Relaxed structures from a DFT study of interstitial Cu at the Frank partial of interstitial type in Si (Fd-3m)

They can include metastable forms and reference structures, such as a clean host or a free molecule. Learned potentials proposed many of the starting structures, and made any amorphous part.

The defect in the dipole's cell (CuSi624, charge +3), relaxed in r2SCAN:
625
Lattice="20.0514 -20.3168 -0.0005 20.2121 20.3168 -0.0013 0 0 15.3992" pbc="T T T"
Si 25.362 -12.394 0.027
Si 18.651 -9.756 0.02
Si 14.13 -9.149 0.005
Si 20.899 -9.011 0.042
Si 14.143 -6.762 0.044
Si 25.555 6.803 0.037
Si 18.803 9.016 0.039
Si 25.58 9.193 0.001
Si 21.05 9.769 0.017
Si 14.341 12.388 0.021
Si 25.373 -10.05 0.062
Si 27.662 -9.529 0.104
Si 27.656 -7.146 0.119
Si 20.921 -6.661 0.081
Si 29.929 -6.586 0.13
Si 23.2 -5.982 0.101
Si 16.377 -5.894 0.069
Si 23.237 -3.607 0.139
Si 16.388 -3.516 0.119
Si 11.807 -2.815 0.121
Si 18.666 -2.738 0.129
Si 21.035 2.75 0.126
Si 27.834 3.165 0.086
Si 23.309 3.539 0.113
Si 16.456 3.6 0.14
Si 23.326 5.919 0.064
Si 16.499 5.975 0.1
Si 9.778 6.555 0.134
Si 18.777 6.665 0.078
Si 12.048 7.13 0.12
Si 12.042 9.513 0.103
Si 14.329 10.043 0.06
Si 29.945 -4.193 0.172
Si 25.527 -2.916 0.164
Si 18.714 -0.367 0.191
Si 20.989 0.378 0.19
Si 14.17 2.89 0.169
Si 9.764 4.155 0.181
Si 25.477 -0.491 0.275
Si 14.182 0.471 0.279
Cu 29.45 1.609 0.345
Si 11.922 -0.299 0.426
Si 27.784 -0.014 0.445
Si 8.308 -1.343 1.472
Si 6.021 -1.136 1.597
Si 33.717 1.144 1.583
Si 31.437 1.364 1.573
Si 35.862 -1.956 1.74
Si 33.752 -1.12 1.682
Si 5.966 1.128 1.665
Si 3.856 1.96 1.739
Si 37.821 1.982 1.731
Si 22.094 18.348 1.731
Si 19.945 19.159 1.748
Si 19.756 -19.146 1.751
Si 17.566 -15.993 1.837
Si 6.388 -4.767 1.84
Si 8.508 -3.639 1.841
Si 33.331 4.806 1.842
Si 22.136 16.007 1.834
Si 24.121 -16.055 1.875
Si 19.762 -15.201 1.857
Si 13.093 -13.185 1.872
Si 19.756 -12.87 1.9
Si 15.276 -12.222 1.891
Si 21.991 -12.143 1.923
Si 15.28 -9.865 1.928
Si 10.814 -9.564 1.894
Si 17.508 -9.014 1.949
Si 10.862 -7.186 1.891
Si 33.338 -4.749 1.9
Si 35.634 -4.257 1.869
Si 31.207 3.694 1.852
Si 6.369 4.74 1.906
Si 28.838 7.237 1.898
Si 22.196 9.032 1.945
Si 28.889 9.613 1.895
Si 24.422 9.894 1.924
Si 17.711 12.147 1.919
Si 24.433 12.25 1.886
Si 19.946 12.879 1.896
Si 13.261 13.241 1.947
Si 26.616 13.224 1.866
Si 19.941 15.21 1.853
Si 26.444 -13.249 1.951
Si 28.742 -10.445 2.033
Si 22.01 -9.809 1.964
Si 24.286 -9.188 1.989
Si 31.008 -7.51 2.043
Si 24.305 -6.826 2.024
Si 17.523 -6.653 1.99
Si 26.587 -6.218 2.048
Si 12.984 -6.029 1.973
Si 19.785 -5.881 2.009
Si 12.974 -3.594 2.037
Si 19.816 -3.517 2.05
Si 24.456 2.758 2.046
Si 19.885 3.528 2.048
Si 19.917 5.891 2.006
Si 26.704 6.096 1.982
Si 13.113 6.2 2.049
Si 22.177 6.67 1.987
Si 15.394 6.819 2.022
Si 8.701 7.49 2.045
Si 15.415 9.182 1.987
Si 17.691 9.812 1.961
Si 10.964 10.428 2.032
Si 26.619 -3.812 2.086
Si 22.104 -2.789 2.068
Si 15.234 -2.737 2.051
Si 22.127 -0.41 2.122
Si 17.576 0.42 2.124
Si 17.598 2.795 2.068
Si 10.797 3.151 2.139
Si 26.692 3.669 2.075
Si 13.078 3.794 2.085
Si 28.914 -3.232 2.154
Si 15.31 -0.343 2.177
Si 24.393 0.359 2.182
Si 10.886 0.714 2.424
Si 28.834 -0.825 2.485
Si 8.835 -0.075 3.336
Si 30.874 0.039 3.378
Si 5.043 -1.925 3.544
Si 34.661 1.945 3.547
Si 32.558 -1.607 3.601
Si 2.886 -1.157 3.646
Si 36.815 1.169 3.646
Si 7.166 1.593 3.583
Si 20.768 -18.339 3.679
Si 36.853 -1.146 3.664
Si 2.855 1.158 3.666
Si 18.94 18.348 3.68
Si 20.835 -15.997 3.777
Si 23.054 -15.259 3.803
Si 16.477 -15.225 3.769
Si 16.437 -12.903 3.812
Si 23.08 -12.944 3.846
Si 18.649 -12.096 3.829
Si 11.961 -10.224 3.82
Si 9.713 -6.537 3.805
Si 5.187 -4.216 3.755
Si 9.735 -4.147 3.789
Si 32.26 -3.894 3.823
Si 7.446 3.882 3.828
Si 29.964 4.182 3.793
Si 34.519 4.236 3.759
Si 29.992 6.573 3.806
Si 32.128 7.728 3.799
Si 27.74 10.261 3.821
Si 21.056 12.109 3.825
Si 27.789 12.625 3.797
Si 16.623 12.948 3.841
Si 23.267 12.921 3.807
Si 23.23 15.243 3.765
Si 16.65 15.262 3.797
Si 18.867 16.006 3.773
Si 25.363 -12.393 3.877
Si 25.374 -10.049 3.913
Si 18.652 -9.756 3.871
Si 14.122 -9.161 3.856
Si 20.9 -9.009 3.892
Si 14.14 -6.77 3.894
Si 20.924 -6.658 3.931
Si 16.374 -5.898 3.919
Si 23.327 5.917 3.916
Si 18.778 6.665 3.929
Si 25.552 6.815 3.904
Si 18.803 9.015 3.889
Si 25.577 9.201 3.858
Si 21.05 9.768 3.867
Si 14.329 10.043 3.911
Si 14.342 12.388 3.874
Si 27.662 -9.527 3.954
Si 27.657 -7.144 3.971
Si 29.931 -6.588 3.989
Si 23.203 -5.974 3.951
Si 29.951 -4.198 4.045
Si 23.244 -3.597 3.99
Si 16.387 -3.519 3.969
Si 25.531 -2.893 4.017
Si 11.806 -2.814 3.972
Si 18.664 -2.739 3.979
Si 18.714 -0.368 4.041
Si 20.989 0.377 4.041
Si 21.036 2.749 3.977
Si 27.905 2.827 3.958
Si 14.171 2.889 4.018
Si 23.31 3.535 3.969
Si 16.457 3.6 3.99
Si 9.764 4.155 4.031
Si 16.499 5.974 3.95
Si 9.778 6.555 3.984
Si 12.048 7.13 3.971
Si 12.042 9.513 3.955
Si 25.52 -0.47 4.128
Si 14.182 0.47 4.129
Si 11.922 -0.299 4.276
Si 27.78 0.293 4.273
Si 8.307 -1.342 5.322
Si 31.395 1.347 5.339
Si 6.02 -1.136 5.446
Si 33.683 1.144 5.448
Si 33.754 -1.119 5.523
Si 5.964 1.128 5.515
Si 19.755 -19.146 5.601
Si 35.861 -1.956 5.592
Si 3.855 1.96 5.589
Si 37.82 1.981 5.581
Si 22.095 18.349 5.582
Si 19.946 19.159 5.6
Si 24.121 -16.055 5.725
Si 17.567 -15.994 5.688
Si 19.762 -15.2 5.707
Si 13.086 -13.204 5.72
Si 15.269 -12.229 5.739
Si 10.811 -9.571 5.742
Si 10.862 -7.191 5.739
Si 6.388 -4.766 5.691
Si 35.636 -4.257 5.72
Si 8.508 -3.638 5.691
Si 31.193 3.65 5.687
Si 33.31 4.785 5.689
Si 28.838 7.219 5.738
Si 28.89 9.599 5.742
Si 24.432 12.252 5.739
Si 19.945 12.879 5.746
Si 26.614 13.226 5.717
Si 19.941 15.21 5.703
Si 22.135 16.009 5.683
Si 26.444 -13.249 5.801
Si 19.757 -12.869 5.75
Si 21.992 -12.142 5.773
Si 15.277 -9.872 5.777
Si 22.012 -9.806 5.814
Si 24.288 -9.183 5.839
Si 17.505 -9.017 5.799
Si 17.522 -6.656 5.84
Si 12.983 -6.031 5.822
Si 33.34 -4.744 5.752
Si 6.369 4.74 5.756
Si 26.721 6.051 5.815
Si 22.177 6.669 5.838
Si 22.196 9.031 5.796
Si 15.415 9.182 5.837
Si 17.691 9.812 5.811
Si 24.42 9.897 5.779
Si 17.711 12.147 5.769
Si 13.261 13.245 5.799
Si 28.743 -10.444 5.883
Si 31.008 -7.51 5.898
Si 24.309 -6.82 5.873
Si 26.591 -6.206 5.897
Si 19.784 -5.882 5.859
Si 26.626 -3.798 5.931
Si 12.973 -3.596 5.886
Si 19.815 -3.519 5.899
Si 22.103 -2.79 5.917
Si 15.233 -2.738 5.901
Si 24.471 2.747 5.895
Si 17.598 2.794 5.918
Si 19.885 3.527 5.899
Si 26.73 3.608 5.875
Si 13.078 3.793 5.934
Si 19.917 5.89 5.857
Si 13.113 6.198 5.898
Si 15.394 6.819 5.872
Si 8.701 7.49 5.894
Si 10.964 10.427 5.885
Si 28.906 -3.159 5.984
Si 22.127 -0.413 5.972
Si 15.31 -0.344 6.026
Si 17.575 0.419 5.973
Si 24.392 0.351 6.023
Si 10.797 3.15 5.989
Si 28.819 -0.716 6.276
Si 10.887 0.714 6.274
Si 8.835 -0.075 7.185
Si 30.867 0.074 7.194
Si 5.042 -1.924 7.394
Si 32.542 -1.59 7.436
Si 7.166 1.593 7.432
Si 34.661 1.939 7.394
Si 20.766 -18.339 7.53
Si 2.885 -1.157 7.497
Si 36.852 -1.146 7.515
Si 2.853 1.158 7.516
Si 36.815 1.169 7.497
Si 18.938 18.348 7.531
Si 20.835 -15.997 7.627
Si 16.471 -15.227 7.617
Si 5.186 -4.214 7.605
Si 9.735 -4.149 7.638
Si 29.966 4.169 7.633
Si 34.514 4.23 7.604
Si 29.991 6.562 7.65
Si 32.125 7.723 7.645
Si 27.79 12.619 7.645
Si 23.228 15.247 7.615
Si 16.651 15.262 7.647
Si 18.868 16.006 7.624
Si 23.054 -15.258 7.653
Si 16.434 -12.905 7.66
Si 23.081 -12.944 7.695
Si 25.363 -12.391 7.726
Si 18.647 -12.097 7.678
Si 11.96 -10.229 7.668
Si 18.651 -9.757 7.72
Si 14.12 -9.163 7.704
Si 20.9 -9.009 7.741
Si 14.139 -6.772 7.743
Si 9.713 -6.54 7.653
Si 32.256 -3.88 7.669
Si 7.446 3.881 7.677
Si 25.564 6.787 7.738
Si 18.802 9.016 7.739
Si 25.583 9.183 7.7
Si 21.048 9.769 7.716
Si 27.742 10.253 7.666
Si 21.055 12.11 7.675
Si 14.342 12.388 7.723
Si 16.623 12.947 7.692
Si 23.264 12.927 7.656
Si 25.375 -10.047 7.762
Si 27.663 -9.524 7.803
Si 27.657 -7.14 7.818
Si 20.924 -6.658 7.78
Si 29.926 -6.565 7.829
Si 23.203 -5.972 7.8
Si 16.373 -5.899 7.768
Si 23.245 -3.596 7.839
Si 16.386 -3.52 7.818
Si 11.806 -2.816 7.821
Si 18.663 -2.74 7.828
Si 21.04 2.747 7.826
Si 27.899 2.827 7.811
Si 23.317 3.53 7.813
Si 16.456 3.599 7.84
Si 23.331 5.911 7.764
Si 16.499 5.974 7.8
Si 9.778 6.554 7.834
Si 18.777 6.665 7.778
Si 12.048 7.127 7.82
Si 12.043 9.508 7.803
Si 14.329 10.043 7.76
Si 29.942 -4.163 7.874
Si 25.532 -2.889 7.864
Si 18.714 -0.369 7.89
Si 20.988 0.375 7.889
Si 14.17 2.889 7.868
Si 9.764 4.155 7.881
Si 25.52 -0.466 7.974
Si 14.182 0.47 7.979
Si 11.922 -0.299 8.125
Si 27.778 0.305 8.12
Si 8.308 -1.342 9.171
Si 31.394 1.357 9.166
Si 6.021 -1.136 9.296
Si 33.68 1.147 9.296
Si 35.849 -1.953 9.438
Si 33.74 -1.117 9.365
Si 5.965 1.128 9.365
Si 3.855 1.96 9.439
Si 37.818 1.981 9.432
Si 22.094 18.349 9.434
Si 19.753 -19.146 9.453
Si 17.565 -15.994 9.536
Si 6.388 -4.766 9.539
Si 8.508 -3.638 9.539
Si 31.194 3.655 9.533
Si 33.311 4.787 9.537
Si 22.135 16.009 9.535
Si 19.945 19.159 9.451
Si 24.122 -16.055 9.575
Si 19.761 -15.2 9.556
Si 13.086 -13.202 9.566
Si 19.756 -12.869 9.599
Si 15.269 -12.228 9.588
Si 21.992 -12.142 9.623
Si 15.277 -9.872 9.626
Si 10.812 -9.572 9.59
Si 17.505 -9.017 9.648
Si 10.862 -7.192 9.588
Si 33.337 -4.741 9.595
Si 35.634 -4.256 9.567
Si 6.369 4.74 9.606
Si 28.839 7.217 9.583
Si 22.196 9.03 9.643
Si 28.89 9.597 9.589
Si 24.419 9.898 9.615
Si 17.711 12.147 9.62
Si 24.431 12.253 9.582
Si 19.945 12.879 9.596
Si 13.26 13.247 9.646
Si 26.615 13.225 9.563
Si 19.941 15.211 9.553
Si 26.444 -13.249 9.65
Si 28.742 -10.445 9.73
Si 22.011 -9.807 9.663
Si 24.288 -9.184 9.688
Si 31.007 -7.511 9.732
Si 24.308 -6.821 9.721
Si 17.522 -6.656 9.689
Si 26.59 -6.207 9.745
Si 12.983 -6.032 9.671
Si 19.783 -5.883 9.708
Si 12.973 -3.596 9.736
Si 19.815 -3.52 9.749
Si 24.47 2.746 9.745
Si 19.885 3.526 9.745
Si 26.729 3.606 9.726
Si 19.917 5.89 9.705
Si 26.721 6.05 9.667
Si 13.113 6.198 9.749
Si 22.177 6.668 9.683
Si 15.394 6.819 9.722
Si 8.701 7.49 9.743
Si 15.415 9.182 9.687
Si 17.691 9.812 9.661
Si 10.964 10.427 9.727
Si 26.625 -3.8 9.777
Si 28.904 -3.159 9.83
Si 22.102 -2.791 9.765
Si 15.233 -2.739 9.75
Si 22.125 -0.414 9.821
Si 17.575 0.418 9.823
Si 17.598 2.794 9.766
Si 10.797 3.15 9.839
Si 13.078 3.793 9.784
Si 15.31 -0.344 9.876
Si 24.389 0.349 9.869
Si 28.812 -0.715 10.118
Si 10.887 0.714 10.123
Si 8.836 -0.075 11.035
Si 30.862 0.083 11.021
Si 5.044 -1.925 11.244
Si 34.656 1.942 11.242
Si 32.529 -1.589 11.281
Si 2.887 -1.157 11.347
Si 36.81 1.169 11.348
Si 7.166 1.593 11.282
Si 20.768 -18.339 11.379
Si 36.845 -1.146 11.361
Si 2.855 1.158 11.366
Si 18.933 18.349 11.38
Si 20.835 -15.997 11.476
Si 23.054 -15.259 11.502
Si 16.473 -15.226 11.466
Si 16.435 -12.904 11.508
Si 23.08 -12.945 11.545
Si 18.648 -12.097 11.527
Si 11.961 -10.225 11.516
Si 9.713 -6.537 11.501
Si 5.187 -4.216 11.455
Si 9.735 -4.147 11.487
Si 32.257 -3.883 11.515
Si 7.447 3.882 11.527
Si 29.968 4.175 11.478
Si 34.515 4.234 11.452
Si 29.994 6.568 11.496
Si 32.128 7.727 11.492
Si 25.577 9.202 11.542
Si 27.742 10.259 11.511
Si 21.056 12.109 11.524
Si 27.79 12.623 11.493
Si 16.622 12.949 11.541
Si 23.267 12.921 11.505
Si 23.23 15.243 11.465
Si 16.649 15.264 11.496
Si 18.866 16.006 11.473
Si 25.362 -12.394 11.576
Si 25.373 -10.05 11.611
Si 18.651 -9.756 11.569
Si 14.122 -9.162 11.553
Si 20.899 -9.01 11.591
Si 14.139 -6.77 11.593
Si 20.922 -6.659 11.629
Si 23.201 -5.976 11.649
Si 16.373 -5.899 11.618
Si 23.327 5.916 11.611
Si 16.499 5.974 11.65
Si 18.778 6.665 11.627
Si 25.551 6.817 11.569
Si 18.803 9.015 11.588
Si 21.05 9.768 11.565
Si 14.328 10.044 11.609
Si 14.341 12.389 11.571
Si 27.661 -9.529 11.652
Si 27.655 -7.147 11.664
Si 29.928 -6.59 11.668
Si 29.948 -4.202 11.697
Si 23.242 -3.6 11.687
Si 16.386 -3.519 11.668
Si 25.528 -2.898 11.711
Si 11.807 -2.814 11.67
Si 18.664 -2.74 11.678
Si 18.714 -0.368 11.741
Si 20.988 0.376 11.738
Si 21.035 2.749 11.674
Si 27.906 2.822 11.658
Si 14.171 2.889 11.718
Si 23.309 3.534 11.657
Si 16.457 3.599 11.689
Si 9.764 4.155 11.731
Si 9.778 6.555 11.684
Si 12.048 7.13 11.669
Si 12.041 9.513 11.651
Si 25.512 -0.476 11.818
Si 14.183 0.47 11.828
Si 11.922 -0.299 11.975
Si 27.766 0.283 11.971
Si 8.308 -1.343 13.021
Si 31.38 1.369 12.998
Si 6.021 -1.136 13.146
Si 33.671 1.152 13.145
Si 33.732 -1.113 13.208
Si 5.966 1.128 13.214
Si 19.756 -19.146 13.302
Si 35.844 -1.951 13.288
Si 3.856 1.96 13.289
Si 37.821 1.982 13.279
Si 22.094 18.348 13.281
Si 19.946 19.159 13.298
Si 24.121 -16.055 13.424
Si 17.566 -15.994 13.385
Si 19.762 -15.201 13.406
Si 13.089 -13.193 13.414
Si 19.755 -12.87 13.449
Si 15.273 -12.225 13.437
Si 10.814 -9.564 13.438
Si 10.862 -7.186 13.437
Si 6.389 -4.767 13.389
Si 33.337 -4.744 13.442
Si 35.632 -4.254 13.417
Si 8.508 -3.639 13.389
Si 31.195 3.678 13.383
Si 33.318 4.796 13.386
Si 28.842 7.232 13.426
Si 28.89 9.61 13.437
Si 24.433 12.25 13.435
Si 19.946 12.879 13.445
Si 26.616 13.223 13.414
Si 19.941 15.21 13.402
Si 22.136 16.007 13.384
Si 26.444 -13.249 13.5
Si 21.991 -12.144 13.472
Si 15.279 -9.868 13.476
Si 22.008 -9.81 13.513
Si 24.285 -9.19 13.538
Si 17.507 -9.015 13.497
Si 17.523 -6.654 13.539
Si 12.984 -6.029 13.521
Si 26.689 3.68 13.504
Si 6.369 4.74 13.456
Si 26.704 6.102 13.495
Si 22.177 6.67 13.533
Si 22.196 9.032 13.494
Si 15.415 9.182 13.536
Si 17.691 9.812 13.51
Si 24.422 9.894 13.47
Si 17.711 12.147 13.469
Si 13.26 13.245 13.495
Si 28.742 -10.445 13.581
Si 31.006 -7.509 13.586
Si 24.302 -6.829 13.571
Si 26.584 -6.223 13.594
Si 19.784 -5.882 13.557
Si 26.615 -3.82 13.623
Si 12.974 -3.594 13.585
Si 19.816 -3.518 13.599
Si 22.104 -2.79 13.615
Si 15.233 -2.737 13.6
Si 17.598 2.795 13.617
Si 24.457 2.756 13.592
Si 19.884 3.527 13.596
Si 13.078 3.794 13.634
Si 19.917 5.89 13.555
Si 13.113 6.2 13.598
Si 15.394 6.819 13.572
Si 8.701 7.49 13.594
Si 10.963 10.428 13.58
Si 28.911 -3.249 13.652
Si 22.125 -0.411 13.672
Si 15.31 -0.343 13.726
Si 17.576 0.419 13.673
Si 24.391 0.355 13.711
Si 10.797 3.151 13.689
Si 28.817 -0.841 13.913
Si 10.887 0.714 13.973
Si 30.876 -0.007 14.79
Si 8.836 -0.076 14.885
Si 5.043 -1.925 15.093
Si 7.167 1.593 15.132
Si 34.664 1.954 15.076
Si 20.769 -18.339 15.229
Si 32.572 -1.612 15.153
Si 2.887 -1.157 15.196
Si 36.847 -1.145 15.208
Si 2.855 1.157 15.216
Si 36.815 1.17 15.195
Si 18.935 18.349 15.227
Si 20.835 -15.997 15.326
Si 16.477 -15.224 15.316
Si 5.187 -4.216 15.305
Si 9.735 -4.148 15.338
Si 34.518 4.242 15.303
Si 30.004 4.282 15.33
Si 32.152 7.763 15.345
Si 27.79 12.621 15.344
Si 23.23 15.243 15.314
Si 16.649 15.264 15.345
Si 18.867 16.006 15.322
Si 23.054 -15.259 15.352
Si 16.436 -12.902 15.359
Si 23.08 -12.945 15.395
Si 18.648 -12.096 15.378
Si 11.97 -10.199 15.367
Si 9.714 -6.539 15.353
Si 32.257 -3.899 15.369
Si 7.447 3.881 15.377
Si 30.013 6.657 15.356
Si 27.742 10.256 15.365
Si 21.056 12.109 15.374
Si 16.622 12.949 15.39
Si 23.267 12.921 15.356
